Relaxed structures from a DFT study of a free-standing (001) film of 6 cation layers cut from polar orthorhombic (Pca21) HfO2; polar axis c, 1×2 cell, with 2 × (OH⁻ added on the positive face and H⁺ added on the negative face), doped with 2 Lu for Hf and 1 O vacancy per 52 Å² cell

They can include metastable forms, forms that only their symmetry keeps from distorting, and reference structures, such as a clean host or a free molecule. Many lattices were held, and may come from another functional. Learned potentials proposed many of the starting structures, and made any amorphous part.

A film (4 H, 22 Hf, 2 Lu and 49 O atoms), relaxed in r2SCAN+rVV10:
77
Lattice="5.0147 0 0 0 10.4495 0 0 0 30.5" pbc="T T F"
H 1.541 1.846 7.021
O 2.164 1.212 7.408
H 3.479 4.686 7.412
O 2.718 4.067 7.459
O 4.674 5.904 8.089
O 0.621 8.521 8.164
O 0.309 3.135 8.297
O 4.386 0.522 8.691
Hf 3.543 2.371 8.704
Hf 1.208 4.824 8.753
Hf 1.199 10.329 8.792
Hf 4.066 7.61 8.904
O 2.386 6.427 9.744
O 2.79 9.075 9.764
O 2.192 1.257 10.006
O 2.705 3.789 9.995
O 0.432 4.553 10.675
O 4.721 7.126 10.69
O 0.493 9.718 10.739
O 4.527 2.026 10.801
Hf 3.724 0.179 11.119
Hf 3.642 5.283 11.21
Hf 1.536 7.975 11.157
Hf 1.332 2.716 11.292
O 2.36 6.517 12.389
O 2.85 9.122 12.371
O 2.325 1.265 12.473
O 2.75 3.913 12.496
O 4.668 0.563 13.106
O 4.667 5.799 13.065
O 0.548 8.384 13.13
O 0.448 3.198 13.17
Hf 3.705 2.339 13.725
Hf 1.367 4.977 13.746
Hf 3.799 7.588 13.676
Hf 1.406 10.206 13.695
O 2.397 6.398 14.925
O 2.824 9.009 14.927
O 2.328 1.163 14.969
O 2.765 3.783 15.007
O 4.684 1.85 15.543
O 0.405 4.524 15.587
O 4.709 7.106 15.583
O 0.469 9.677 15.672
Hf 1.487 7.881 16.098
Hf 3.734 0.124 16.215
Hf 1.37 2.753 16.229
Hf 3.684 5.333 16.31
O 2.361 1.345 17.45
O 2.669 3.957 17.548
O 2.259 6.576 17.461
O 2.671 9.123 17.515
O 4.67 0.595 18.022
O 0.291 3.218 18.004
O 4.619 5.939 18.119
Hf 1.404 10.301 18.669
Hf 3.656 2.377 18.814
Hf 1.2 4.884 18.902
Hf 3.537 7.541 18.914
O 0.307 8.594 18.98
O 2.247 1.143 19.946
O 2.11 6.403 19.981
O 2.644 3.709 20.051
O 2.589 9.092 20.203
O 4.672 1.629 20.531
O 0.236 4.369 20.642
O 4.396 6.987 20.74
Hf 1.022 7.977 21.08
Hf 3.563 0.173 21.343
Lu 1.4 2.576 21.402
Lu 3.39 5.241 21.375
O 0.133 9.515 21.903
O 2.045 6.924 22.528
O 2.547 1.154 22.602
O 2.499 3.939 22.832
H 2.839 3.274 23.44
H 1.93 6.966 23.479

A film (4 H, 22 Hf, 2 Lu and 49 O atoms), relaxed in r2SCAN+rVV10:
77
Lattice="5.0147 0 0 0 10.4495 0 0 0 30.3" pbc="T T F"
H 1.502 1.93 6.993
O 2.122 1.297 7.385
O 2.673 4.153 7.435
H 3.435 4.771 7.389
O 4.632 5.985 8.068
O 0.574 8.606 8.139
O 0.267 3.219 8.283
O 4.344 0.609 8.675
Hf 3.5 2.456 8.681
Hf 1.167 4.908 8.735
Hf 1.157 10.413 8.769
Hf 4.021 7.692 8.881
O 2.343 6.51 9.72
O 2.748 9.159 9.741
O 2.151 1.343 9.984
O 2.666 3.874 9.969
O 0.397 4.638 10.665
O 4.679 7.203 10.664
O 0.452 9.805 10.71
O 4.485 2.112 10.79
Hf 3.683 0.263 11.094
Hf 1.486 8.059 11.133
Hf 3.604 5.365 11.188
Hf 1.297 2.798 11.274
O 2.806 9.203 12.35
O 2.317 6.6 12.364
O 2.289 1.347 12.452
O 2.715 3.992 12.459
O 4.634 0.647 13.08
O 4.611 5.873 13.075
O 0.484 8.466 13.07
O 0.425 3.277 13.167
Hf 3.685 2.412 13.69
Hf 1.345 5.077 13.717
Hf 3.734 7.682 13.665
Hf 1.364 10.265 13.663
O 2.313 1.236 14.945
O 2.755 3.865 14.934
O 2.327 6.501 14.91
O 2.761 9.092 14.925
O 4.667 7.188 15.542
O 4.639 1.95 15.588
O 0.434 4.586 15.592
O 0.413 9.791 15.565
Hf 3.687 0.172 16.206
Hf 1.387 2.778 16.176
Hf 3.687 5.415 16.167
Hf 1.38 8.036 16.192
O 2.756 3.988 17.418
O 2.307 6.601 17.425
O 2.332 1.373 17.451
O 2.743 9.215 17.476
O 0.428 3.287 18.038
O 4.631 5.908 18.035
O 4.661 0.659 18.118
O 0.427 8.504 18.123
Hf 1.334 5.066 18.628
Hf 3.727 2.45 18.666
Hf 3.696 7.672 18.732
Hf 1.376 10.275 18.792
O 2.311 1.36 19.935
O 2.743 3.898 19.866
O 2.283 6.414 19.903
O 2.819 9.106 20.016
O 4.715 2.051 20.605
O 0.364 4.57 20.617
O 4.568 7.116 20.594
O 0.511 9.824 20.702
Lu 3.712 0.305 21.137
Hf 3.56 5.339 21.147
Lu 1.362 7.912 21.103
Hf 1.514 2.877 21.16
O 2.587 4.103 22.404
O 2.309 1.357 22.56
O 2.603 6.835 22.563
H 2.261 6.241 23.241
H 2.617 1.881 23.307

A film (4 H, 22 Hf, 2 Lu and 49 O atoms), relaxed in r2SCAN+rVV10:
77
Lattice="5.0147 0 0 0 10.4495 0 0 0 30.4" pbc="T T F"
H 1.437 1.978 6.983
O 2.059 1.344 7.372
O 2.609 4.2 7.428
H 3.371 4.819 7.381
O 4.568 6.031 8.055
O 0.511 8.648 8.126
O 0.204 3.267 8.27
O 4.282 0.654 8.653
Hf 3.438 2.501 8.67
Hf 1.101 4.955 8.724
Hf 1.095 0.006 8.752
Hf 3.96 7.736 8.874
O 2.28 6.553 9.714
O 2.685 9.204 9.725
O 2.088 1.385 9.971
O 2.6 3.92 9.962
O 0.331 4.687 10.657
O 4.615 7.244 10.657
O 0.387 9.845 10.692
O 4.424 2.157 10.763
Hf 3.622 0.309 11.078
Hf 1.424 8.101 11.121
Hf 3.535 5.409 11.184
Hf 1.233 2.843 11.26
O 2.747 9.245 12.332
O 2.23 1.396 12.443
O 2.253 6.647 12.361
O 2.65 4.038 12.457
O 4.579 0.697 13.051
O 0.347 3.338 13.13
O 4.533 5.919 13.093
O 0.421 8.505 13.057
Hf 3.631 2.447 13.678
Hf 1.262 5.116 13.702
Hf 3.671 7.741 13.666
Hf 1.314 10.312 13.653
O 2.674 3.906 14.932
O 2.252 6.535 14.901
O 2.709 9.138 14.893
O 2.27 1.289 14.957
O 4.636 2.022 15.535
O 0.348 9.809 15.487
O 0.368 4.643 15.605
O 4.587 7.201 15.622
Hf 3.575 5.395 16.098
Hf 3.67 0.264 16.183
Hf 1.318 8.093 16.171
Hf 1.355 2.84 16.262
O 2.81 4.069 17.45
O 2.68 9.296 17.398
O 2.366 1.462 17.503
O 2.358 6.634 17.452
O 4.739 0.726 17.966
O 0.38 8.562 18.01
O 0.446 3.426 18.072
Hf 3.626 7.798 18.627
Hf 3.833 2.438 18.803
O 4.716 6.066 18.824
Hf 1.373 10.333 18.776
Hf 1.506 5.072 18.864
O 2.922 3.894 19.942
O 2.862 9.162 19.898
O 2.428 1.225 20.006
O 2.464 6.609 20.092
O 4.831 1.894 20.57
O 0.424 9.702 20.559
O 0.646 4.522 20.678
Hf 4.012 5.52 21.013
Hf 3.711 0.127 21.222
Lu 1.675 2.794 21.322
Lu 1.585 8.158 21.442
O 4.825 7.06 21.816
O 2.938 4.524 22.475
O 2.827 9.404 22.525
O 2.872 1.565 22.675
H 2.571 0.894 23.303
H 3.115 4.536 23.417

A film (4 H, 22 Hf, 2 Lu and 49 O atoms), relaxed in r2SCAN+rVV10:
77
Lattice="5.0147 0 0 0 10.4495 0 0 0 30.4" pbc="T T F"
H 1.675 1.988 6.985
O 2.288 1.357 7.39
H 3.585 4.845 7.404
O 2.823 4.225 7.455
O 4.781 6.056 8.052
O 0.72 8.676 8.184
O 0.42 3.287 8.279
O 4.496 0.674 8.718
Hf 3.653 2.537 8.702
Hf 1.306 4.979 8.742
Hf 1.32 0.042 8.783
Hf 4.159 7.748 8.884
O 2.48 6.583 9.734
O 2.899 9.228 9.727
O 2.294 1.429 9.983
O 2.806 3.955 9.992
O 0.521 4.72 10.663
O 4.811 7.285 10.675
O 4.64 2.195 10.766
O 0.642 9.896 10.762
Hf 3.859 0.344 11.07
Hf 1.629 8.108 11.122
Hf 3.733 5.439 11.24
Hf 1.433 2.895 11.284
O 2.947 9.272 12.311
O 2.476 1.438 12.413
O 2.419 6.681 12.381
O 2.823 4.077 12.504
O 4.776 0.703 13.09
O 4.73 5.96 13.091
O 0.515 3.341 13.159
O 0.573 8.58 13.185
Hf 1.583 10.375 13.516
Hf 3.818 7.741 13.731
Hf 3.81 2.458 13.773
Hf 1.438 5.123 13.766
O 2.287 1.302 14.919
O 2.426 6.498 14.923
O 2.722 9.195 14.902
O 2.824 3.893 15.008
O 4.742 1.921 15.547
O 4.638 7.326 15.603
O 0.489 4.638 15.655
Hf 1.445 2.76 16.206
Hf 3.718 5.488 16.228
Lu 3.678 0.147 16.295
Lu 1.471 8.061 16.288
O 0.596 9.998 16.934
O 2.778 4.031 17.518
O 2.275 6.547 17.532
O 2.544 1.43 17.604
O 2.9 9.104 17.788
O 0.347 3.202 17.957
O 4.632 6.049 18.098
Hf 1.262 5.001 18.577
Hf 1.437 10.312 18.797
Hf 3.673 2.646 18.966
Hf 3.545 7.574 19.018
O 0.331 8.569 19.272
O 4.813 0.92 19.595
O 2.258 3.815 19.978
O 2.077 6.324 20.011
O 2.378 1.339 20.134
O 2.584 9.087 20.387
O 4.736 3.898 20.484
O 4.425 6.725 20.884
Hf 0.994 7.903 21.18
Hf 3.186 5.097 21.301
Hf 3.752 0.259 21.403
Hf 1.244 2.539 21.476
O 0.066 9.361 22.092
O 4.604 1.802 22.217
O 2.193 3.9 22.533
O 2.125 6.708 22.52
O 2.122 0.798 22.591
H 1.388 0.175 22.745
H 1.876 6.461 23.415

A film (4 H, 22 Hf, 2 Lu and 49 O atoms), relaxed in r2SCAN+rVV10:
77
Lattice="5.0147 0 0 0 10.4495 0 0 0 30.9" pbc="T T F"
H 1.503 1.7 7.023
O 2.002 1.259 7.72
O 2.468 4.315 7.845
H 3.232 4.929 7.793
O 0.026 8.908 8.138
O 4.642 6.132 8.542
O 0.015 3.34 8.608
Hf 3.244 2.582 8.929
Hf 0.959 10.345 9.058
Hf 1.008 4.945 9.266
O 4.288 0.912 9.399
Hf 4.005 7.799 9.449
O 2.47 9.137 9.948
O 2.32 6.488 10.191
O 1.989 1.348 10.379
O 2.65 3.806 10.423
O 0.065 9.376 10.737
O 0.283 4.362 11.137
O 4.706 6.962 11.147
Hf 3.505 0.225 11.317
Hf 1.422 7.967 11.642
Hf 3.572 5.303 11.726
Hf 1.32 2.733 11.884
O 4.686 1.604 12.089
O 2.818 9.191 12.599
O 2.244 6.48 12.838
O 2.365 1.219 12.909
O 2.74 3.862 12.963
O 0.514 8.555 13.378
O 4.643 5.76 13.566
O 0.521 3.185 13.867
Lu 3.747 7.663 14.131
Hf 1.45 10.263 14.094
Hf 3.772 2.276 14.29
Hf 1.384 5.04 14.28
O 4.584 0.323 14.524
O 2.184 1.281 15.417
O 2.487 9.058 15.388
O 2.843 3.846 15.451
O 2.375 6.445 15.472
O 0.493 4.623 16.189
O 4.711 7.301 16.154
O 4.584 2.042 16.379
Lu 3.75 0.044 16.608
Hf 1.403 2.759 16.685
Hf 3.716 5.41 16.715
Hf 1.478 7.944 16.807
O 0.623 9.773 17.306
O 2.451 1.3 17.976
O 2.754 3.977 17.963
O 2.303 6.523 18.03
O 2.935 9.012 18.131
O 4.674 5.939 18.631
O 0.459 3.18 18.653
Hf 3.662 2.45 19.154
Hf 1.493 10.243 19.18
Hf 1.323 4.969 19.252
Hf 3.679 7.577 19.446
O 0.526 8.444 19.616
O 4.711 0.688 19.706
O 2.333 1.333 20.523
O 2.803 3.813 20.455
O 2.299 6.349 20.518
O 2.728 9.144 20.738
O 0.365 4.402 21.146
O 4.549 6.952 21.384
Hf 1.205 7.961 21.631
Hf 3.921 0.317 21.667
Hf 3.556 5.206 21.785
Hf 1.595 2.75 21.901
O 4.831 1.977 22.162
O 0.246 9.501 22.365
O 2.311 6.819 23.008
O 2.495 1.079 23.06
O 2.623 4.013 23.062
H 2.926 1.436 23.845
H 2.039 6.512 23.877

A film (4 H, 22 Hf, 2 Lu and 49 O atoms), relaxed in r2SCAN+rVV10:
77
Lattice="5.0147 0 0 0 10.4495 0 0 0 30.8" pbc="T T F"
H 4.664 6.323 7.001
H 1.435 2.423 7.826
O 2.164 1.751 7.858
O 4.723 6.516 7.939
O 2.02 8.914 8.006
O 0.194 3.525 8.378
O 4.531 0.495 8.513
Hf 1.414 0.014 8.975
Hf 3.826 2.325 9.045
Lu 3.741 8.145 9.023
Lu 0.983 5.302 9.263
O 2.717 3.947 10.098
O 2.45 6.674 10.106
O 2.371 1.302 10.361
O 2.65 9.289 10.424
O 4.892 6.924 10.609
O 0.208 9.557 10.602
O 4.752 1.886 10.912
O 0.349 4.49 11.099
Hf 3.616 5.451 11.447
Hf 1.448 2.812 11.52
Hf 1.38 8.039 11.456
Hf 3.721 0.185 11.568
O 2.778 3.987 12.746
O 2.313 6.593 12.718
O 2.339 1.371 12.826
O 2.748 9.199 12.853
O 4.652 5.932 13.348
O 0.367 8.542 13.285
O 4.694 0.671 13.407
O 0.457 3.254 13.479
Hf 1.343 5.051 14.001
Hf 3.699 7.66 14.027
Hf 3.716 2.445 14.053
Hf 1.387 10.27 14.066
O 2.336 1.233 15.323
O 2.749 3.862 15.291
O 2.326 6.45 15.269
O 2.762 9.061 15.372
O 4.689 7.135 15.84
O 4.662 1.929 15.907
O 0.406 4.569 15.932
O 0.406 9.764 15.881
Hf 1.371 2.792 16.534
Hf 1.362 7.978 16.546
Hf 3.705 0.164 16.565
Hf 3.676 5.419 16.553
O 2.329 1.387 17.817
O 2.735 3.991 17.812
O 2.329 6.618 17.824
O 2.769 9.231 17.977
O 4.707 0.739 18.343
O 0.365 8.47 18.267
O 0.375 3.3 18.42
O 4.621 5.965 18.468
Hf 3.688 2.412 19.042
Hf 1.318 5.082 19.027
Hf 1.321 10.248 19.053
Hf 3.717 7.723 19.223
O 2.306 1.225 20.33
O 2.66 3.812 20.27
O 2.246 6.388 20.322
O 4.922 9.479 20.378
O 2.431 9.093 20.706
O 0.21 4.402 21.028
O 4.709 1.755 21.066
O 4.558 7.017 21.083
Hf 3.726 0.094 21.626
Hf 1.459 2.787 21.561
Hf 3.418 5.28 21.566
Hf 0.92 8.205 21.789
O 2.486 4.013 22.794
O 2.262 1.145 22.851
O 2.213 6.905 22.869
O 4.843 9.426 22.901
H 2.333 1.285 23.799
H 2.092 6.632 23.783

A film (4 H, 22 Hf, 2 Lu and 49 O atoms), relaxed in r2SCAN+rVV10:
77
Lattice="5.0147 0 0 0 10.4495 0 0 0 30.5" pbc="T T F"
H 4.195 5.509 7.024
O 2.112 1.623 7.536
H 1.38 2.287 7.475
O 4.463 6.164 7.67
O 0.162 3.462 8.068
O 0.99 8.595 8.074
O 4.424 0.487 8.38
Lu 4.045 7.982 8.715
Hf 1.275 10.408 8.75
Hf 3.732 2.348 8.774
Lu 1.021 5.248 8.959
O 2.677 3.914 9.786
O 2.491 6.604 9.832
O 2.79 9.238 9.923
O 2.275 1.291 10.07
O 4.935 6.96 10.334
O 0.38 9.714 10.582
O 4.648 1.968 10.652
O 0.348 4.502 10.771
Hf 1.499 8.041 11.1
Hf 3.693 0.199 11.224
Hf 1.399 2.791 11.245
Hf 3.62 5.43 11.165
O 2.757 3.983 12.427
O 2.334 6.601 12.414
O 2.328 1.359 12.52
O 2.785 9.189 12.463
O 4.653 5.904 13.04
O 0.434 8.486 13.025
O 4.675 0.658 13.105
O 0.45 3.254 13.173
Hf 3.71 2.426 13.742
Hf 1.352 5.054 13.706
Hf 3.738 7.659 13.711
Hf 1.378 10.246 13.719
O 2.328 1.221 15.003
O 2.753 3.854 14.974
O 2.343 6.444 14.958
O 2.776 9.06 15.019
O 4.7 7.125 15.531
O 4.657 1.93 15.593
O 0.417 4.564 15.622
O 0.419 9.761 15.56
Hf 3.711 0.158 16.233
Hf 1.376 2.778 16.218
Hf 3.685 5.409 16.243
Hf 1.379 7.976 16.214
O 2.339 1.375 17.496
O 2.742 3.979 17.494
O 2.336 6.611 17.505
O 2.779 9.22 17.636
O 0.378 8.458 17.94
O 4.716 0.727 18.017
O 0.386 3.289 18.105
O 4.627 5.951 18.153
Hf 3.698 2.399 18.722
Hf 1.327 5.073 18.71
Hf 1.332 10.236 18.723
Hf 3.728 7.715 18.897
O 2.674 3.802 19.949
O 2.318 1.213 20.007
O 2.255 6.379 20.003
O 4.939 9.469 20.052
O 2.449 9.08 20.371
O 4.722 1.744 20.744
O 0.225 4.393 20.71
O 4.57 7.007 20.756
Hf 1.473 2.776 21.24
Hf 3.431 5.27 21.245
Hf 3.742 0.082 21.301
Hf 0.937 8.191 21.458
O 2.278 1.131 22.527
O 2.502 4.001 22.473
O 2.231 6.897 22.546
O 4.861 9.412 22.573
H 2.345 1.266 23.476
H 2.116 6.638 23.464

A film (4 H, 22 Hf, 2 Lu and 49 O atoms), relaxed in r2SCAN+rVV10:
77
Lattice="5.0147 0 0 0 10.4495 0 0 0 30.7" pbc="T T F"
H 3.152 0.451 6.995
O 2.752 0.962 7.704
O 2.796 4.583 7.682
H 3.522 5.243 7.69
O 4.923 9.247 8.075
O 0.529 3.225 8.398
O 4.792 6.292 8.449
Lu 3.547 2.71 8.728
Lu 1.138 0.196 9.032
Hf 1.198 4.995 8.952
Hf 4.089 8 9.295
O 2.346 6.623 10.04
O 2.576 9.259 10.036
O 2.42 1.446 10.234
O 2.655 3.97 10.225
O 4.887 1.627 10.467
O 0.133 9.466 10.672
O 0.296 4.5 10.85
O 4.687 7.109 11.076
Hf 3.635 0.249 11.378
Hf 1.336 2.781 11.398
Hf 3.594 5.389 11.431
Hf 1.452 8.018 11.44
O 2.296 1.343 12.703
O 2.713 3.941 12.714
O 2.262 6.544 12.682
O 2.749 9.186 12.652
O 4.676 0.679 13.203
O 0.368 3.242 13.304
O 4.587 5.82 13.386
O 0.436 8.491 13.359
Hf 3.715 7.62 13.931
Hf 1.351 10.262 13.95
Hf 3.659 2.419 13.959
Hf 1.321 5.008 13.962
O 2.314 1.207 15.222
O 2.708 3.82 15.233
O 2.306 6.431 15.201
O 2.768 9.053 15.226
O 4.652 1.898 15.778
O 4.659 7.122 15.781
O 0.41 9.774 15.801
O 0.379 4.528 15.873
Hf 1.353 7.97 16.428
Hf 3.689 0.14 16.461
Hf 1.342 2.754 16.473
Hf 3.652 5.401 16.475
O 2.322 1.359 17.725
O 2.716 3.969 17.738
O 2.3 6.603 17.738
O 2.752 9.206 17.857
O 4.695 0.726 18.239
O 0.349 8.447 18.164
O 0.358 3.272 18.35
O 4.594 5.937 18.386
Hf 1.298 5.066 18.942
Hf 1.301 10.219 18.946
Hf 3.667 2.388 18.966
Hf 3.698 7.7 19.121
O 2.278 1.201 20.236
O 2.634 3.792 20.189
O 2.216 6.369 20.24
O 4.904 9.459 20.276
O 2.413 9.068 20.594
O 4.682 1.732 20.973
O 0.182 4.38 20.953
O 4.532 6.996 20.984
Hf 3.705 0.066 21.528
Hf 1.433 2.765 21.475
Hf 3.392 5.259 21.484
Hf 0.902 8.178 21.682
O 2.46 3.99 22.71
O 2.241 1.117 22.756
O 2.193 6.89 22.78
O 4.824 9.398 22.798
H 2.311 1.25 23.705
H 2.083 6.643 23.702

A film (4 H, 22 Hf, 2 Lu and 49 O atoms), relaxed in r2SCAN+rVV10:
77
Lattice="5.0147 0 0 0 10.4495 0 0 0 30.7" pbc="T T F"
H 3.157 0.466 6.991
O 2.761 0.973 7.705
O 2.808 4.592 7.684
H 3.535 5.252 7.692
O 4.932 9.258 8.078
O 0.541 3.235 8.402
O 4.805 6.301 8.453
Lu 3.559 2.719 8.731
Lu 1.149 0.205 9.035
Hf 1.211 5.004 8.955
Hf 4.101 8.009 9.298
O 2.359 6.631 10.044
O 2.588 9.268 10.039
O 2.432 1.454 10.237
O 2.669 3.978 10.229
O 4.9 1.636 10.471
O 0.145 9.475 10.675
O 0.309 4.51 10.854
O 4.699 7.119 11.08
Hf 3.647 0.258 11.381
Hf 1.349 2.79 11.401
Hf 3.607 5.399 11.435
Hf 1.464 8.027 11.444
O 2.309 1.353 12.707
O 2.727 3.95 12.718
O 2.275 6.553 12.686
O 2.761 9.196 12.655
O 4.689 0.689 13.206
O 0.382 3.251 13.308
O 4.6 5.83 13.39
O 0.449 8.5 13.363
Hf 3.728 7.629 13.935
Hf 3.673 2.428 13.962
Hf 1.335 5.017 13.966
Hf 1.364 10.272 13.954
O 2.327 1.217 15.226
O 2.721 3.83 15.237
O 2.319 6.44 15.205
O 2.78 9.062 15.231
O 4.666 1.908 15.782
O 4.672 7.132 15.785
O 0.423 9.784 15.805
O 0.393 4.537 15.877
Hf 1.366 7.98 16.433
Hf 3.702 0.15 16.466
Hf 1.355 2.763 16.477
Hf 3.665 5.41 16.479
O 2.336 1.368 17.729
O 2.729 3.978 17.743
O 2.314 6.612 17.743
O 2.764 9.216 17.862
O 4.708 0.735 18.244
O 0.362 8.457 18.168
O 0.372 3.281 18.354
O 4.607 5.947 18.391
Hf 1.312 5.075 18.946
Hf 3.68 2.397 18.97
Hf 1.314 10.228 18.951
Hf 3.712 7.71 19.126
O 2.291 1.21 20.24
O 2.648 3.802 20.193
O 2.228 6.378 20.245
O 4.916 9.467 20.279
O 2.426 9.077 20.599
O 4.695 1.74 20.977
O 0.195 4.389 20.957
O 4.545 7.005 20.99
Hf 3.718 0.075 21.533
Hf 1.446 2.774 21.479
Hf 3.405 5.268 21.488
Hf 0.916 8.185 21.686
O 2.473 3.998 22.715
O 2.253 1.125 22.76
O 2.207 6.899 22.785
O 4.838 9.406 22.802
H 2.323 1.259 23.709
H 2.097 6.654 23.708
